Relaxed point defects in La3SbS6 (P21)

Each is one defect in a periodic cell, named by the atoms that it adds and removes. Nearby atoms may have rearranged, and its site needn't be the most stable one. Unless it was free, the lattice is the bulk crystal's, which may come from another functional.

One S vacancy (La18S35Sb6), relaxed in r2SCAN+rVV10:
59
Lattice="-8.7791 -7.0474 0.0138 1.9494 -7.0474 -8.683 8.7791 -14.0949 -0.0138" pbc="T T T"
S -1.866 -11.762 -8.255
S -1.803 -18.868 -8.15
S 6.995 -18.895 -8.203
La 0.827 -24.618 -7.816
La 0.858 -17.592 -7.798
La 0.862 -10.553 -7.848
S 3.391 -19.033 -7.514
S -5.5 -12.007 -7.352
S 3.316 -12.031 -7.432
S 2.761 -22.584 -7.106
S 2.789 -15.58 -7.042
S 2.747 -8.527 -7.022
La -3.591 -16.951 -6.808
La 5.232 -16.947 -6.802
La -3.61 -9.897 -6.79
Sb -1.84 -13.314 -6.263
Sb 6.963 -20.481 -6.18
S -0.871 -15.996 -6.175
S -0.84 -8.883 -6.236
Sb -1.774 -20.345 -6.149
S 7.991 -16.012 -6.088
S 0.198 -12.302 -5.36
S 0.302 -19.386 -5.299
S 0.221 -5.348 -5.283
La 3.045 -20.545 -5.206
La 2.878 -13.55 -5.085
La -5.889 -13.601 -5.017
S -3.24 -11.831 -4.597
S 5.501 -18.818 -4.511
S 5.564 -11.821 -4.546
S -3.525 -8.215 -4.247
S 5.116 -15.367 -4.102
S -3.635 -15.317 -4.134
La 7.728 -17.254 -3.623
La -1.022 -17.072 -3.586
La -1.142 -9.992 -3.563
S 1.631 -15.825 -3.378
S 1.637 -8.824 -3.32
Sb -5.004 -10.014 -2.712
S 2.739 -19.723 -2.58
Sb 3.691 -16.818 -2.527
S 2.829 -12.459 -2.501
Sb 3.733 -9.774 -2.487
S -6.002 -12.484 -2.424
La 5.567 -13.442 -1.904
La -3.272 -13.337 -1.9
La -3.338 -6.5 -1.88
S -0.82 -19.064 -1.588
S -0.815 -12.002 -1.614
S -0.898 -5.068 -1.574
S 7.56 -15.569 -1.37
S -1.426 -15.52 -1.243
S -1.418 -8.505 -1.177
La 1.06 -14.051 -0.915
La 1.055 -7.057 -0.829
La -7.678 -6.942 -0.701
S -5.17 -8.499 -0.632
S 3.769 -15.32 -0.518
S 3.763 -8.262 -0.469
